Relaxed structures from a DFT study of these cases:
- Br in place of one Rh atom 2.3 Å below the Al/Rh-terminated RhAl(110) surface
- Br in place of one Rh atom 4.3 Å below the Al/Rh-terminated RhAl(110) surface

They can include metastable forms, forms that only their symmetry keeps from distorting, and reference structures, such as a clean host or a free molecule. Many lattices were held, and may come from another functional. Learned potentials proposed many of the starting structures, and made any amorphous part.

A slab (36 Al, 1 Br and 35 Rh atoms), relaxed in rev-vdW-DF2 with the first 24 atoms held:
72
Lattice="8.9631 0 0 -2.9877 8.4505 0 0 0 24.1" pbc="T T F"
Rh 4.482 0 5.5
Al 1.992 0.704 5.5
Rh -0.498 1.408 5.5
Al 5.975 2.113 5.5
Rh 3.486 2.817 5.5
Al 0.996 3.521 5.5
Rh -1.494 4.225 5.5
Al 4.979 4.929 5.5
Rh 2.49 5.634 5.5
Al 0 6.338 5.5
Rh -2.49 7.042 5.5
Al 3.984 7.746 5.5
Al 0 0 7.613
Rh 6.473 0.704 7.613
Al 3.984 1.408 7.613
Rh 1.494 2.113 7.613
Al -0.996 2.817 7.613
Rh 5.477 3.521 7.613
Al 2.988 4.225 7.613
Rh 0.498 4.929 7.613
Al -1.992 5.634 7.613
Rh 4.482 6.338 7.613
Al 1.992 7.042 7.613
Rh -0.498 7.746 7.613
Al 1.992 0.702 9.716
Rh -0.497 1.41 9.72
Al 5.976 2.113 9.709
Rh 3.482 2.816 9.715
Al 0.994 3.523 9.716
Rh -1.492 4.225 9.727
Al 4.98 4.929 9.709
Rh 2.488 5.633 9.725
Al 0 6.337 9.718
Rh -2.487 7.042 9.718
Al 3.986 7.747 9.709
Rh 1.496 8.449 9.72
Al 0.006 0.009 11.837
Rh 6.478 0.705 11.822
Al 3.98 1.403 11.825
Rh 1.494 2.117 11.82
Al -0.993 2.82 11.846
Rh 5.473 3.519 11.818
Al 2.986 4.227 11.836
Rh 0.5 4.929 11.841
Al -1.984 5.629 11.843
Rh 4.488 6.341 11.816
Al 1.991 7.035 11.839
Rh -0.5 7.741 11.827
Rh -0.48 1.424 13.922
Al 5.968 2.105 13.949
Rh 3.485 2.809 13.888
Rh -1.453 4.229 13.934
Al 4.985 4.931 13.945
Rh 2.465 5.618 13.924
Rh -2.486 7.041 13.899
Al 3.991 7.754 13.947
Rh 1.485 8.434 13.892
Al 1.992 0.715 13.956
Al 0.993 3.548 14.021
Al 0.01 6.297 14.046
Rh 6.483 0.707 15.945
Rh 5.528 3.537 15.937
Rh 4.429 6.344 15.949
Rh -0.513 7.773 15.942
Rh 1.573 2.18 15.984
Al 8.94 0.001 16.146
Al 7.912 2.781 16.149
Al 3.1 4.208 16.082
Al 6.906 5.685 16.08
Al 1.992 7.101 16.088
Al 4.026 1.428 16.155
Br 0.478 3.514 17.962

A slab (36 Al, 1 Br and 35 Rh atoms), relaxed in rev-vdW-DF2 with the first 24 atoms held:
72
Lattice="8.9631 0 0 -2.9877 8.4505 0 0 0 24.1" pbc="T T F"
Rh 4.482 0 5.5
Al 1.992 0.704 5.5
Rh -0.498 1.408 5.5
Al 5.975 2.113 5.5
Rh 3.486 2.817 5.5
Al 0.996 3.521 5.5
Rh -1.494 4.225 5.5
Al 4.979 4.929 5.5
Rh 2.49 5.634 5.5
Al 0 6.338 5.5
Rh -2.49 7.042 5.5
Al 3.984 7.746 5.5
Al 0 0 7.613
Rh 6.473 0.704 7.613
Al 3.984 1.408 7.613
Rh 1.494 2.113 7.613
Al -0.996 2.817 7.613
Rh 5.477 3.521 7.613
Al 2.988 4.225 7.613
Rh 0.498 4.929 7.613
Al -1.992 5.634 7.613
Rh 4.482 6.338 7.613
Al 1.992 7.042 7.613
Rh -0.498 7.746 7.613
Al 1.991 0.706 9.716
Rh 8.463 1.408 9.723
Al 5.975 2.113 9.708
Rh 3.483 2.818 9.715
Al 0.995 3.522 9.718
Rh -1.491 4.227 9.725
Al 4.98 4.93 9.709
Rh 2.489 5.634 9.726
Al 0.001 6.335 9.716
Rh -2.486 7.042 9.717
Al 3.986 7.746 9.709
Rh 1.494 8.449 9.718
Rh 6.474 0.703 11.818
Al 3.978 1.41 11.824
Rh 1.496 2.117 11.824
Al -0.994 2.826 11.841
Rh 5.472 3.521 11.815
Al 2.981 4.228 11.838
Rh 0.497 4.93 11.84
Al -1.988 5.634 11.845
Rh 4.49 6.339 11.822
Al 1.993 7.039 11.838
Rh -0.498 7.741 11.822
Al -2.977 8.446 11.837
Rh 4.475 0.005 13.885
Rh -0.482 1.417 13.886
Al 5.972 2.11 13.939
Rh 3.475 2.824 13.896
Rh -1.466 4.246 13.935
Rh 2.453 5.629 13.924
Rh -2.475 7.036 13.931
Al 3.998 7.751 13.948
Al 1.998 0.695 13.956
Al 0.983 3.561 14.042
Al 4.975 4.926 13.953
Al 0.008 6.313 14.022
Rh 6.493 0.715 15.944
Rh 1.505 2.087 15.94
Rh 5.522 3.501 15.941
Rh 4.443 6.332 15.949
Rh -0.398 7.744 15.982
Al 7.98 2.769 16.069
Al 3.059 4.183 16.087
Al 6.868 5.617 16.149
Al 2.053 7.117 16.079
Al 5.961 8.43 16.144
Al 4.021 1.416 16.16
Br -0.417 5.989 17.94

A slab (36 Al, 1 Br and 35 Rh atoms), relaxed in rev-vdW-DF2 with the first 24 atoms held:
72
Lattice="8.9631 0 0 -2.9877 8.4505 0 0 0 24.1" pbc="T T F"
Rh 4.482 0 5.5
Al 1.992 0.704 5.5
Rh -0.498 1.408 5.5
Al 5.975 2.113 5.5
Rh 3.486 2.817 5.5
Al 0.996 3.521 5.5
Rh -1.494 4.225 5.5
Al 4.979 4.929 5.5
Rh 2.49 5.634 5.5
Al 0 6.338 5.5
Rh -2.49 7.042 5.5
Al 3.984 7.746 5.5
Al 0 0 7.613
Rh 6.473 0.704 7.613
Al 3.984 1.408 7.613
Rh 1.494 2.113 7.613
Al -0.996 2.817 7.613
Rh 5.477 3.521 7.613
Al 2.988 4.225 7.613
Rh 0.498 4.929 7.613
Al -1.992 5.634 7.613
Rh 4.482 6.338 7.613
Al 1.992 7.042 7.613
Rh -0.498 7.746 7.613
Rh 4.48 0.002 9.722
Al 1.999 0.708 9.722
Rh -0.498 1.408 9.725
Al 5.968 2.109 9.722
Rh 3.487 2.815 9.722
Al 0.989 3.522 9.715
Rh 7.442 4.215 9.702
Al 4.979 4.934 9.715
Rh 2.49 5.633 9.724
Al 0 6.333 9.715
Rh -2.463 7.052 9.702
Al 3.99 7.745 9.715
Al 0.012 0.003 11.833
Rh 6.468 0.695 11.831
Rh 1.499 2.122 11.831
Al 7.955 2.814 11.833
Rh 5.466 3.525 11.841
Al 2.982 4.242 11.844
Rh 0.484 4.923 11.808
Al -1.993 5.633 11.825
Rh 4.495 6.344 11.808
Al 1.997 7.026 11.84
Rh -0.488 7.743 11.841
Al 3.984 1.407 11.883
Rh -0.498 1.41 13.907
Rh 3.473 2.829 13.911
Rh -1.472 4.215 13.904
Rh 6.449 7.051 13.904
Rh 1.507 8.432 13.912
Al 2 0.707 13.988
Al 5.967 2.109 13.989
Al 0.947 3.455 13.985
Al 5.077 4.913 13.986
Al -0.104 6.353 13.985
Al 4.036 7.817 13.985
Br 2.485 5.646 14.535
Rh 6.468 0.703 16.001
Rh 1.498 2.114 16
Rh 5.46 3.512 15.991
Rh 0.463 4.925 16.039
Rh 4.513 6.344 16.04
Rh -0.483 7.755 15.992
Al 3.982 1.408 16.201
Al 7.959 2.832 16.192
Al 6.969 5.633 16.195
Al -2.981 8.436 16.192
Al 3.042 4.054 16.691
Al 1.934 7.215 16.699

A slab (36 Al, 1 Br and 35 Rh atoms), relaxed in rev-vdW-DF2 with the first 24 atoms held:
72
Lattice="8.9631 0 0 -2.9877 8.4505 0 0 0 24.1" pbc="T T F"
Rh 4.482 0 5.5
Al 1.992 0.704 5.5
Rh -0.498 1.408 5.5
Al 5.975 2.113 5.5
Rh 3.486 2.817 5.5
Al 0.996 3.521 5.5
Rh -1.494 4.225 5.5
Al 4.979 4.929 5.5
Rh 2.49 5.634 5.5
Al 0 6.338 5.5
Rh -2.49 7.042 5.5
Al 3.984 7.746 5.5
Al 0 0 7.613
Rh 6.473 0.704 7.613
Al 3.984 1.408 7.613
Rh 1.494 2.113 7.613
Al -0.996 2.817 7.613
Rh 5.477 3.521 7.613
Al 2.988 4.225 7.613
Rh 0.498 4.929 7.613
Al -1.992 5.634 7.613
Rh 4.482 6.338 7.613
Al 1.992 7.042 7.613
Rh -0.498 7.746 7.613
Al 2 0.707 9.715
Rh -0.495 1.408 9.725
Al 5.969 2.108 9.718
Rh 3.484 2.823 9.722
Al 0.995 3.521 9.709
Rh 7.454 4.219 9.708
Al 4.978 4.93 9.708
Rh 2.487 5.632 9.734
Al 0.002 6.336 9.709
Rh -2.474 7.048 9.708
Al 3.984 7.747 9.71
Rh 1.494 8.445 9.725
Al 0.008 0.003 11.83
Rh 6.47 0.691 11.826
Al 3.988 1.415 11.835
Rh 1.507 2.126 11.825
Al 7.956 2.81 11.831
Rh 5.464 3.527 11.822
Rh 0.492 4.924 11.814
Al -1.992 5.633 11.825
Rh 4.487 6.341 11.809
Rh -0.486 7.74 11.827
Al 2.975 4.273 11.893
Al 2.014 6.997 11.892
Al 1.99 0.701 13.942
Rh 8.46 1.401 13.888
Rh 3.491 2.841 13.905
Al 1.008 3.56 13.94
Rh 7.461 4.223 13.884
Al 0.064 6.312 13.939
Rh 6.468 7.038 13.886
Rh 1.512 8.448 13.884
Al 5.983 2.117 13.967
Al 4.924 4.956 13.958
Al 3.969 7.689 13.969
Rh 6.462 0.669 15.948
Rh 1.513 2.126 15.921
Rh 0.528 4.926 15.94
Rh -0.446 7.749 15.92
Rh 5.535 3.587 15.97
Rh 4.59 6.335 16.012
Al 0.051 0.023 16.123
Al 3.994 1.422 16.118
Al -0.984 2.8 16.099
Al 2.935 4.226 16.128
Al -1.893 5.666 16.057
Al 2.027 6.988 16.061
Br 4.437 4.707 18.167

A slab (36 Al, 1 Br and 35 Rh atoms), relaxed in rev-vdW-DF2 with the first 24 atoms held:
72
Lattice="8.9631 0 0 -2.9877 8.4505 0 0 0 24.1" pbc="T T F"
Rh 4.482 0 5.5
Al 1.992 0.704 5.5
Rh -0.498 1.408 5.5
Al 5.975 2.113 5.5
Rh 3.486 2.817 5.5
Al 0.996 3.521 5.5
Rh -1.494 4.225 5.5
Al 4.979 4.929 5.5
Rh 2.49 5.634 5.5
Al 0 6.338 5.5
Rh -2.49 7.042 5.5
Al 3.984 7.746 5.5
Al 0 0 7.613
Rh 6.473 0.704 7.613
Al 3.984 1.408 7.613
Rh 1.494 2.113 7.613
Al -0.996 2.817 7.613
Rh 5.477 3.521 7.613
Al 2.988 4.225 7.613
Rh 0.498 4.929 7.613
Al -1.992 5.634 7.613
Rh 4.482 6.338 7.613
Al 1.992 7.042 7.613
Rh -0.498 7.746 7.613
Rh -0.488 1.411 9.739
Al 5.97 2.11 9.715
Rh 3.484 2.814 9.741
Al 1.002 3.512 9.687
Rh 7.448 4.217 9.709
Al 4.979 4.929 9.711
Rh 2.511 5.641 9.708
Al -0.006 6.346 9.684
Rh -2.488 7.044 9.741
Al 3.989 7.749 9.715
Rh 1.484 8.448 9.739
Al 1.992 0.704 9.752
Rh 6.474 0.705 11.849
Al 7.921 2.733 11.849
Al 2.041 7.128 11.849
Al 0.013 0.005 11.879
Al 3.971 1.402 11.879
Rh 1.497 2.121 11.858
Rh 5.511 3.509 11.851
Al 3.103 4.195 11.852
Al 6.854 5.662 11.852
Rh 4.448 6.35 11.851
Rh -0.5 7.734 11.858
Br 0.497 4.936 12.204
Rh 4.478 -0.001 13.947
Rh -0.494 1.409 13.947
Rh 3.482 2.816 13.948
Rh -2.486 7.043 13.948
Al 5.982 2.12 14.029
Rh 7.463 4.227 13.954
Al 4.979 4.929 14.031
Rh 2.496 5.633 13.954
Al 3.978 7.739 14.029
Al 1.992 0.704 14.071
Al 1.041 3.39 14.236
Al -0.044 6.469 14.239
Rh 6.473 0.704 16.013
Rh 5.463 3.519 16.025
Rh 4.496 6.34 16.025
Rh 1.512 2.063 16.147
Rh 0.498 4.929 16.083
Rh -0.516 7.797 16.149
Al 4.009 1.421 16.251
Al 7.959 2.812 16.259
Al 2.995 4.22 16.261
Al 6.965 5.639 16.262
Al 2.001 7.046 16.26
Al 5.95 8.439 16.251
